Relaxed structures: Fm-3m Pt(100) on Pm-3m ScF3(100)

4 cells of Pt(100) on 2 of ScF3(100), with [01-1] along [011]; the film is strained by +2.4% and +2.4% in the plane and −4.1% along its normal. The learned potential PET-MAD placed the film on the substrate, for up to three pairs of terminations. DFT then relaxed up to 6 Å on each side of the interface, with the rest of the substrate held and the rest of the film rigid, and the same atoms of each slab alone.

The interface (F30Pt24Sc10), relaxed in r2SCAN+rVV10:
64
Lattice="4.0316 4.0316 0 -4.0316 4.0316 0 0 0 44.8" pbc="T T F"
F 0.011 0.033 6.882
Sc 4.031 4.031 8.711
F 0.006 2.064 8.813
F -1.969 4.018 8.814
F 1.966 4.043 8.794
F -0.019 5.997 8.787
Sc -0.001 4.03 9.012
F 0.004 4.041 10.935
F 4.026 4.034 10.906
Sc 0 0 12.928
F 0 2.016 12.928
F -2.016 4.032 12.928
Sc 0 4.032 12.928
F 2.016 4.032 12.928
F 0 6.047 12.928
F 0 0 14.943
F 0 4.032 14.943
Sc 0 0 16.959
F 0 2.016 16.959
F -2.016 4.032 16.959
Sc 0 4.032 16.959
F 2.016 4.032 16.959
F 0 6.047 16.959
F 0 0 18.975
F 0 4.032 18.975
Sc 0 0 20.991
F 0 2.016 20.991
F -2.016 4.032 20.991
Sc 0 4.032 20.991
F 2.016 4.032 20.991
F 0 6.047 20.991
F -0.018 0.029 23.041
F -0.052 4.02 22.967
Sc -0.065 4.041 24.97
F 1.968 4.054 24.961
F -0.081 6.079 24.964
F -0.061 2.009 25.052
F -2.101 4.024 25.054
Sc 3.961 4.039 25.06
F 0.001 4.157 26.88
Pt 0.793 1.556 28.526
Pt 2.886 3.642 28.468
Pt -1.355 3.604 28.562
Pt 0.83 5.731 28.553
Pt 0.816 3.616 30.323
Pt -1.191 1.581 30.408
Pt -3.187 3.596 30.428
Pt -1.207 5.654 30.37
Pt 0.83 1.593 32.246
Pt -1.174 3.609 32.269
Pt 2.845 3.602 32.251
Pt 0.824 5.607 32.257
Pt -1.189 1.587 34.125
Pt -3.204 3.603 34.125
Pt 0.827 3.603 34.125
Pt -1.189 5.619 34.125
Pt 0.829 1.587 36.006
Pt -1.187 3.603 36.006
Pt 2.845 3.603 36.006
Pt 0.829 5.619 36.006
Pt -1.186 1.588 37.84
Pt -3.202 3.604 37.84
Pt 0.829 3.604 37.84
Pt -1.186 5.62 37.84

The strained slab of Fm-3m Pt(100) alone (Pt24), relaxed in r2SCAN+rVV10:
24
Lattice="4.0316 4.0316 0 -4.0316 4.0316 0 0 0 22.4" pbc="T T F"
Pt 0.72 1.629 6.556
Pt -1.296 3.645 6.556
Pt 2.736 3.645 6.556
Pt 0.72 5.661 6.556
Pt -1.296 1.629 8.399
Pt -3.312 3.645 8.399
Pt 0.72 3.645 8.399
Pt -1.296 5.661 8.399
Pt 0.719 1.629 10.268
Pt -1.297 3.645 10.268
Pt 2.734 3.645 10.268
Pt 0.719 5.661 10.268
Pt -1.297 1.629 12.14
Pt -3.313 3.645 12.14
Pt 0.718 3.645 12.14
Pt -1.297 5.661 12.14
Pt 0.72 1.629 14.021
Pt -1.295 3.645 14.021
Pt 2.736 3.645 14.021
Pt 0.72 5.661 14.021
Pt -1.295 1.631 15.855
Pt -3.311 3.646 15.855
Pt 0.721 3.646 15.855
Pt -1.295 5.662 15.855
